Relaxed crystal structures

KNaW4O12 (P4/mmm), relaxed in r2SCAN:
{"group": "P4/mmm", "cell": {"a": 5.439, "c": 7.688}, "sites": [["K", "1a", 0, 0, 0], ["Na", "1d", 0.5, 0.5, 0.5], ["W", "4i", 0, 0.5, 0.2512], ["O", "2e", 0, 0.5, 0.5], ["O", "2f", 0, 0.5, 0], ["O", "8r", 0.2514, 0.2514, 0.2527]]}

PbW3O9 (Amm2), relaxed in r2SCAN:
{"group": "Amm2", "cell": {"a": 3.819, "b": 12.934, "c": 7.447}, "sites": [["Pb", "2b", 0.5, 0, 0.18], ["W", "2a", 0, 0, 0.5445], ["W", "4d", 0, 0.2493, 0.2825], ["O", "2b", 0.5, 0, 0.5217], ["O", "4e", 0.5, 0.245, 0.2785], ["O", "4d", 0, 0.216, 0.0245], ["O", "4d", 0, 0.096, 0.321], ["O", "4d", 0, 0.109, 0.7017]]}

CsLi2W3O9 (P6/mmm), relaxed in r2SCAN:
{"group": "P6/mmm", "cell": {"a": 7.538, "c": 3.912}, "sites": [["Cs", "1b", 0, 0, 0.5], ["Li", "2d", "1/3", "2/3", 0.5], ["W", "3f", 0.5, 0, 0], ["O", "3g", 0.5, 0, 0.5], ["O", "6l", 0.215, 0.43, 0]]}

CsLiW3O9 (P-6m2), relaxed in r2SCAN:
{"group": "P-6m2", "cell": {"a": 7.465, "c": 3.869}, "sites": [["Cs", "1b", 0, 0, 0.5], ["Li", "1d", "1/3", "2/3", 0.5], ["W", "3j", 0.5024, 0.4976, 0], ["O", "3k", 0.4967, 0.5033, 0.5], ["O", "3j", 0.2152, 0.7848, 0], ["O", "3j", 0.788, 0.212, 0]]}

PbW3O9 (P6/mmm), relaxed in r2SCAN:
{"group": "P6/mmm", "cell": {"a": 7.427, "c": 3.79}, "sites": [["Pb", "1a", 0, 0, 0], ["W", "3f", 0.5, 0, 0], ["O", "3g", 0.5, 0, 0.5], ["O", "6l", 0.2103, 0.4206, 0]]}

BiW3O9 (P6/mmm), relaxed in r2SCAN:
{"group": "P6/mmm", "cell": {"a": 7.399, "c": 3.788}, "sites": [["Bi", "1a", 0, 0, 0], ["W", "3f", 0.5, 0, 0], ["O", "3g", 0.5, 0, 0.5], ["O", "6l", 0.2063, 0.4126, 0]]}

TiW2O6 (P42/mnm), relaxed in PBEsol:
{"group": "P4_2/mnm", "cell": {"a": 4.8, "c": 8.426}, "sites": [["Ti", "2a", 0, 0, 0], ["W", "4e", 0, 0, 0.3479], ["O", "4f", 0.2786, 0.2786, 0], ["O", "8j", 0.2943, 0.2943, 0.3297]]}

TiNbW2O8 (Cm), relaxed in PBEsol:
{"group": "Cm", "cell": {"a": 9.438, "b": 5.816, "c": 4.769, "beta": 92.68}, "sites": [["W", "4b", 0, 0.7185, 0], ["Ti", "2a", 0.2435, 0, 0.5379], ["Nb", "2a", 0.7482, 0, 0.4562], ["O", "4b", 0.1448, 0.2244, 0.299], ["O", "4b", 0.8534, 0.24, 0.7003], ["O", "2a", 0.3896, 0, 0.226], ["O", "2a", 0.6076, 0, 0.7635], ["O", "2a", 0.0986, 0, 0.8121], ["O", "2a", 0.8977, 0, 0.1809]]}

CsW4O12 (F-43m), relaxed in PBEsol:
{"group": "F-43m", "cell": {"a": 10.294}, "sites": [["Cs", "4b", 0.5, 0.5, 0.5], ["W", "16e", 0.1248, 0.1248, 0.1248], ["O", "24f", 0.1837, 0, 0], ["O", "24g", 0.0676, 0.25, 0.25]]}
